Relaxed surfaces of TlTe5Zr4 (P-6m2)

Miller indices refer to the conventional cell with roughly a = 3.8 Å, c = 20.3 Å. A slab's termination, or an adsorbate's site, needn't be the most stable one. Unless it was free, the lattice is the bulk crystal's, which may come from another functional.

A (0001) slab (10 Te, 2 Tl and 8 Zr atoms), relaxed in r2SCAN+rVV10:
20
Lattice="3.8321 0 0 0 6.6374 0 0 0 35.5237" pbc="T T F"
Tl 1.916 5.514 7.927
Te 1.916 3.279 10.109
Te 0 0.042 10.153
Zr 0 2.253 11.982
Zr 1.916 5.495 11.974
Te 0 0 13.923
Te 1.916 3.323 13.944
Zr 0 2.207 15.838
Zr 1.916 5.541 15.838
Te 0 0.002 17.766
Te 1.916 3.321 17.758
Zr 0 2.222 19.686
Zr 1.916 5.526 19.686
Te 0 0.004 21.58
Te 1.916 3.318 21.601
Zr 0 2.176 23.549
Zr 1.916 5.571 23.541
Te 1.916 3.361 25.371
Te 0 6.598 25.414
Tl 0 2.195 27.597

A (11-22) slab (30 Te, 6 Tl and 24 Zr atoms), relaxed in r2SCAN+rVV10:
60
Lattice="6.6374 0 0 0 20.8784 0 0 0 27.2178" pbc="T T F"
Te 6.506 2.779 6.974
Te 6.496 6.499 7.925
Zr 1.789 4.354 8.154
Tl 5.775 0.11 8.456
Te 6.448 10.233 8.697
Te 3.389 2.234 9.093
Zr 1.793 8.202 9.199
Te 6.468 13.953 9.459
Zr 5.692 4.034 9.588
Te 3.434 5.96 9.989
Zr 1.793 11.906 9.968
Te 6.583 17.788 10.096
Zr 5.669 7.873 10.47
Tl 2.386 20.155 10.517
Zr 1.786 15.76 10.563
Te 3.477 9.788 10.854
Te 0.061 1.781 11.113
Zr 5.675 11.684 11.267
Zr 2.255 3.637 11.427
Te 3.446 13.612 11.604
Te 0.064 5.532 11.904
Zr 5.709 15.534 11.991
Te 3.421 17.364 12.226
Zr 2.267 7.469 12.28
Tl 5.724 19.78 12.588
Te 0.094 9.391 12.726
Te 3.369 1.416 12.943
Zr 2.267 11.329 13.096
Zr 5.566 3.236 13.381
Te 0.067 13.25 13.528
Te 3.385 5.167 13.69
Zr 2.247 15.181 13.837
Zr 5.586 7.087 14.122
Te 0.05 17 14.275
Te 3.413 9.026 14.492
Tl 2.405 19.515 14.63
Zr 5.586 10.947 14.938
Te 0.102 1.053 14.992
Zr 2.39 2.883 15.226
Te 3.382 12.885 15.314
Te 0.127 4.805 15.614
Zr 5.574 14.78 15.791
Zr 2.356 6.733 15.951
Te 3.38 16.635 16.104
Te 0.158 8.629 16.364
Zr 5.104 2.657 16.655
Zr 2.351 10.543 16.748
Tl 5.705 19.14 16.701
Te 3.265 0.629 17.122
Zr 5.112 6.51 17.25
Te 0.115 12.456 17.229
Zr 2.373 14.382 17.63
Te 3.149 4.463 17.759
Zr 5.111 10.215 18.019
Te 0.07 16.182 18.125
Te 3.129 8.184 18.521
Tl 2.457 18.306 18.762
Zr 5.108 14.063 19.064
Te 3.177 11.918 19.293
Te 3.187 15.637 20.244

A (10-11) slab (20 Te, 4 Tl and 16 Zr atoms), relaxed in r2SCAN+rVV10 with the first 14 atoms held:
40
Lattice="3.8321 0 0 1.9161 20.7903 0 0 0 28.0616" pbc="T T F"
Te 1.916 9.601 11.994
Zr 3.832 3.714 12.163
Te 1.916 13.379 12.605
Zr 3.832 7.525 12.779
Te 1.916 17.131 13.212
Zr 3.832 11.322 13.393
Zr 3.832 15.134 14.009
Te 3.832 1.54 14.052
Te 3.832 5.292 14.659
Tl 3.832 19.554 14.724
Te 3.832 9.071 15.27
Zr 1.916 3.184 15.439
Te 3.832 12.849 15.881
Zr 1.916 6.996 16.055
Te 3.832 2.879 7.204
Tl 1.916 0.408 7.965
Te 3.832 6.464 8.038
Te 3.832 10.159 8.635
Zr 1.916 4.303 8.839
Te 3.832 13.871 9.26
Zr 1.916 8.082 9.553
Te 3.832 17.562 9.655
Zr 1.916 11.834 10.16
Te 1.916 2.113 10.716
Zr 1.916 15.666 10.718
Tl 1.916 19.743 11.175
Te 1.916 5.818 11.38
Te 3.832 16.623 16.469
Zr 1.916 10.764 16.787
Zr 1.916 14.644 17.38
Te 1.916 0.935 17.498
Te 1.916 4.767 17.797
Tl 1.916 18.87 17.894
Zr 3.832 2.789 18.437
Te 1.916 8.363 18.664
Zr 3.832 6.302 19.144
Zr 3.832 10.375 19.306
Te 1.916 12.431 19.343
Te 1.916 16.431 19.946
Zr 3.832 14.381 20.082

A (10-13) slab (20 Te, 4 Tl and 16 Zr atoms), relaxed in r2SCAN+rVV10 with the first 16 atoms held:
40
Lattice="3.8321 0 0 1.9161 22.8111 0 0 0 26.2901" pbc="T T F"
Te 3.832 9.233 10.984
Zr 1.916 7.02 11.14
Te 1.916 17.545 11.327
Zr 3.832 15.403 11.518
Te 1.916 4.341 12.299
Zr 3.832 2.097 12.44
Te 3.832 12.677 12.654
Zr 1.916 10.48 12.818
Tl 3.832 19.431 13.472
Te 1.916 22.284 13.626
Te 1.916 7.784 13.97
Zr 3.832 5.571 14.125
Te 3.832 16.096 14.313
Zr 1.916 13.954 14.504
Te 3.832 2.892 15.285
Zr 1.916 0.649 15.426
Te 3.832 2.618 7.445
Tl 1.916 0.088 7.53
Te 3.832 18.538 7.694
Te 1.916 10.615 7.831
Zr 3.832 8.504 8.366
Zr 1.916 16.758 8.713
Te 3.832 5.801 9.233
Zr 1.916 3.506 9.462
Te 1.916 14.053 9.551
Zr 3.832 11.836 9.842
Tl 1.916 20.617 9.92
Te 1.916 0.893 10.644
Te 1.916 11.28 15.562
Zr 3.832 9.101 15.92
Tl 1.916 17.688 16.439
Te 3.832 20.679 16.73
Zr 1.916 4.201 16.882
Te 3.832 6.313 17.062
Zr 3.832 12.596 17.206
Te 1.916 14.648 17.501
Zr 1.916 22.432 17.873
Zr 1.916 8.115 18.252
Te 1.916 1.694 18.373
Te 3.832 10.167 18.791

A (21-33) slab (45 Te, 9 Tl and 36 Zr atoms), relaxed in r2SCAN+rVV10 with the first 37 atoms held:
90
Lattice="10.1388 0 0 0.7242 20.8658 0 0 0 27.7005" pbc="T T F"
Zr 8.69 15.482 11.564
Zr 1.448 3.65 11.945
Te 9.415 5.65 11.887
Te 2.897 13.406 12.034
Zr 5.069 11.457 12.101
Te 5.794 1.686 12.435
Tl 8.69 19.886 12.371
Zr 1.448 7.448 12.642
Te 9.415 9.415 12.577
Te 2.897 17.144 12.719
Zr 5.069 15.255 12.798
Te 5.794 5.424 13.121
Zr 7.966 3.424 13.179
Zr 1.448 11.231 13.335
Te 9.415 13.18 13.267
Tl 5.069 19.659 13.605
Te 2.173 1.459 13.669
Te 5.794 9.189 13.811
Zr 7.966 7.222 13.875
Zr 1.448 15.029 14.032
Te 9.415 16.918 13.953
Zr 4.345 3.197 14.413
Te 2.173 5.198 14.354
Te 5.794 12.954 14.501
Zr 7.966 11.005 14.569
Tl 1.448 19.433 14.839
Te 8.69 1.233 14.903
Te 2.173 8.962 15.045
Zr 4.345 6.996 15.109
Te 5.794 16.692 15.187
Zr 7.966 14.803 15.265
Zr 0.724 2.971 15.647
Te 8.69 4.971 15.588
Te 2.173 12.727 15.735
Zr 4.345 10.779 15.803
Te 5.069 1.007 16.137
Tl 7.966 19.207 16.073
Te 9.985 2.639 7.151
Te 9.909 6.425 7.911
Tl 8.626 0.168 8.464
Te 6.428 2.515 8.458
Zr 1.516 4.24 8.586
Te 9.853 10.159 8.555
Te 6.456 6.148 9.277
Te 9.923 13.89 9.273
Zr 8.667 4.096 9.492
Zr 1.448 8.086 9.504
Tl 5.948 20.688 9.79
Te 2.94 2.166 9.866
Te 6.393 9.921 9.94
Te 10.052 17.778 10.049
Zr 8.589 7.923 10.234
Zr 1.467 11.746 10.172
Te 2.943 5.857 10.647
Zr 5.184 3.871 10.696
Te 6.428 13.664 10.677
Zr 1.542 15.657 10.717
Zr 8.588 11.669 10.905
Tl 2.195 20.157 11.061
Te 9.407 1.876 11.19
Zr 5.187 7.675 11.43
Te 2.966 9.615 11.369
Te 6.452 17.382 11.352
Te 8.763 8.758 16.206
Zr 0.723 6.759 16.333
Te 2.182 16.551 16.423
Zr 7.096 2.877 16.503
Zr 4.331 14.598 16.548
Te 4.924 4.693 16.944
Zr 6.949 6.711 16.917
Zr 0.73 10.565 17.022
Te 8.774 12.588 16.961
Tl 4.349 18.884 17.319
Te 1.196 0.566 17.553
Zr 3.103 2.549 17.559
Zr 6.991 10.478 17.59
Te 8.695 16.36 17.696
Te 4.969 8.5 17.753
Zr 0.785 14.405 17.773
Zr 3.023 6.483 18.172
Te 1.017 4.423 18.312
Te 4.921 12.299 18.371
Zr 6.987 14.286 18.445
Zr 3.01 10.189 18.861
Tl 0.85 18.33 18.877
Te 0.908 8.233 19.027
Te 4.972 16.163 19.118
Te 1.01 12.038 19.688
Zr 3.1 14.102 19.757
Te 1.038 15.708 20.549

A (11-20) slab (30 Te, 6 Tl and 24 Zr atoms), relaxed in r2SCAN+rVV10:
60
Lattice="6.6374 0 0 0 20.5237 0 0 0 24.5803" pbc="T T F"
Tl 2.206 0 7.152
Te 6.594 2.482 7.166
Te 6.594 18.041 7.166
Te 6.487 6.433 7.258
Te 6.456 10.262 7.26
Te 6.487 14.091 7.258
Zr 1.782 4.407 7.968
Zr 1.782 16.117 7.968
Zr 1.796 8.362 8.167
Zr 1.796 12.162 8.167
Tl 5.749 0 9.241
Te 3.434 2.526 9.285
Te 3.434 17.998 9.285
Zr 5.715 4.383 9.414
Te 3.447 6.349 9.405
Te 3.447 14.174 9.405
Zr 5.715 16.141 9.414
Zr 5.678 8.315 9.475
Te 3.48 10.262 9.46
Zr 5.678 12.208 9.475
Tl 2.328 0 11.249
Zr 2.267 4.381 11.291
Zr 2.276 8.295 11.34
Zr 2.276 12.228 11.34
Zr 2.267 16.143 11.291
Te 0.067 2.526 11.366
Te 0.071 6.33 11.376
Te 0.095 10.262 11.383
Te 0.071 14.193 11.376
Te 0.067 17.998 11.366
Te 3.385 2.526 13.214
Te 3.389 6.33 13.205
Zr 5.594 8.295 13.24
Te 3.413 10.262 13.197
Zr 5.594 12.228 13.24
Te 3.389 14.193 13.205
Te 3.385 17.998 13.214
Tl 5.646 0 13.331
Zr 5.585 4.381 13.289
Zr 5.585 16.143 13.289
Zr 2.359 8.315 15.105
Te 0.161 10.262 15.121
Zr 2.359 12.208 15.105
Zr 2.396 4.383 15.166
Te 0.129 6.349 15.175
Te 0.129 14.174 15.175
Zr 2.396 16.141 15.166
Tl 2.43 0 15.339
Te 0.115 2.526 15.295
Te 0.115 17.998 15.295
Zr 5.115 8.362 16.414
Zr 5.115 12.162 16.414
Zr 5.1 4.407 16.612
Zr 5.1 16.117 16.612
Te 3.168 6.433 17.322
Te 3.137 10.262 17.321
Te 3.168 14.091 17.322
Tl 5.525 0 17.428
Te 3.275 2.482 17.415
Te 3.275 18.041 17.415

A (21-32) slab (45 Te, 9 Tl and 36 Zr atoms), relaxed in r2SCAN+rVV10 with the first 36 atoms held:
90
Lattice="10.1388 0 0 -2.8968 20.6765 0 0 0 27.0031" pbc="T T F"
Tl -1.448 20.169 11.331
Te 2.897 13.681 11.38
Zr 5.069 11.74 11.564
Te -0.724 5.93 11.696
Te 2.897 17.454 11.841
Zr 1.448 3.937 11.874
Zr 5.069 15.573 12.033
Te -0.724 9.729 12.161
Zr 1.448 7.77 12.343
Te 5.794 2.005 12.48
Te -0.724 13.529 12.625
Tl 5.069 20.017 12.576
Zr 1.448 11.588 12.809
Te 5.794 5.778 12.941
Zr 7.966 3.785 13.119
Te -0.724 17.301 13.086
Zr 1.448 15.42 13.278
Te 5.794 9.577 13.406
Zr 7.966 7.618 13.588
Te 2.173 1.853 13.725
Tl 1.448 19.865 13.821
Te 5.794 13.377 13.87
Zr 7.966 11.435 14.054
Te 2.173 5.626 14.187
Te 5.794 17.149 14.331
Zr 4.345 3.633 14.364
Zr 7.966 15.268 14.523
Te 2.173 9.425 14.651
Zr 4.345 7.465 14.833
Te 8.69 1.701 14.971
Te 2.173 13.224 15.115
Tl -2.173 19.713 15.066
Zr 4.345 11.283 15.299
Te 8.69 5.474 15.432
Zr 0.724 3.48 15.609
Te 2.173 16.997 15.577
Te -0.079 2.527 7.162
Tl 2.383 0.495 7.348
Te -0.246 6.426 7.668
Te -0.278 10.211 8.105
Te 6.431 2.557 8.448
Zr 1.487 4.348 8.583
Te -0.239 14.011 8.621
Tl 8.573 0.154 8.746
Te 6.461 6.271 9.056
Te -0.125 17.993 9.117
Zr 1.46 8.181 9.166
Zr 8.645 4.202 9.427
Te 6.393 10.075 9.495
Zr 1.455 11.907 9.623
Te 2.978 2.308 9.933
Zr 8.589 8.096 9.905
Zr 1.472 15.894 9.947
Te 6.417 13.852 10.009
Tl 2.312 20.466 9.983
Zr -1.557 11.876 10.362
Te 2.966 6.056 10.452
Te 6.424 17.625 10.461
Zr 5.219 4.077 10.613
Zr -1.508 15.754 10.831
Te 2.962 9.849 10.935
Zr 5.189 7.925 11.12
Te 9.407 2.114 11.248
Te 8.755 9.275 15.825
Zr 4.348 15.119 15.819
Zr 0.731 7.299 16.072
Zr 6.964 3.401 16.33
Te -1.364 13.148 16.338
Te 5.005 1.369 16.353
Tl 4.422 19.354 16.356
Zr 0.725 11.141 16.535
Zr 6.914 7.267 16.652
Te 4.868 5.252 16.845
Te -1.441 16.954 16.85
Zr 6.991 11.084 17.1
Zr 0.774 14.999 17.062
Te 4.97 9.131 17.4
Zr 3.033 3.077 17.561
Te 1.121 1.136 17.671
Zr 7.008 14.925 17.736
Te 4.915 12.951 17.777
Tl 0.721 19.188 17.836
Zr 3.019 7.154 17.936
Te 1.019 5.089 18.181
Te 4.995 16.827 18.313
Zr 3 10.872 18.399
Te 0.892 8.937 18.673
Te 1.005 12.771 19.126
Zr 3.079 14.847 19.068
Te 1.059 16.563 19.674

A (10-12) slab (20 Te, 4 Tl and 16 Zr atoms), relaxed in r2SCAN+rVV10 with the first 15 atoms held:
40
Lattice="3.8321 0 0 0 21.5703 0 0 0 27.2812" pbc="T T F"
Zr 1.916 11.253 11.492
Te 1.916 5.101 11.827
Te 0 17.022 12.195
Zr 0 2.899 12.278
Zr 1.916 14.927 12.68
Te 1.916 8.743 13.005
Zr 0 6.573 13.466
Te 0 0.463 13.815
Tl 1.916 19.187 14.058
Te 1.916 12.385 14.183
Zr 0 10.232 14.649
Te 0 4.08 14.985
Zr 1.916 1.877 15.435
Te 1.916 16.001 15.352
Zr 0 13.906 15.837
Te 0 2.799 7.253
Tl 1.916 0.26 7.651
Te 1.916 14.253 7.734
Te 0 6.212 8.627
Zr 0 12.341 8.653
Te 1.916 17.878 8.715
Zr 1.916 3.955 9.101
Zr 0 15.875 9.524
Te 0 9.74 9.744
Zr 1.916 7.564 10.369
Tl 0 19.864 10.519
Te 1.916 1.516 10.621
Te 0 13.436 11.161
Te 0 7.757 16.082
Zr 1.916 5.643 16.725
Te 1.916 20.8 17.003
Tl 0 17.921 17.195
Te 0 11.351 17.343
Zr 1.916 9.252 17.54
Zr 0 1.016 18.029
Te 1.916 3.094 18.268
Zr 1.916 13.102 18.542
Te 0 15.133 18.747
Zr 0 5.001 19.185
Te 1.916 7.109 19.445
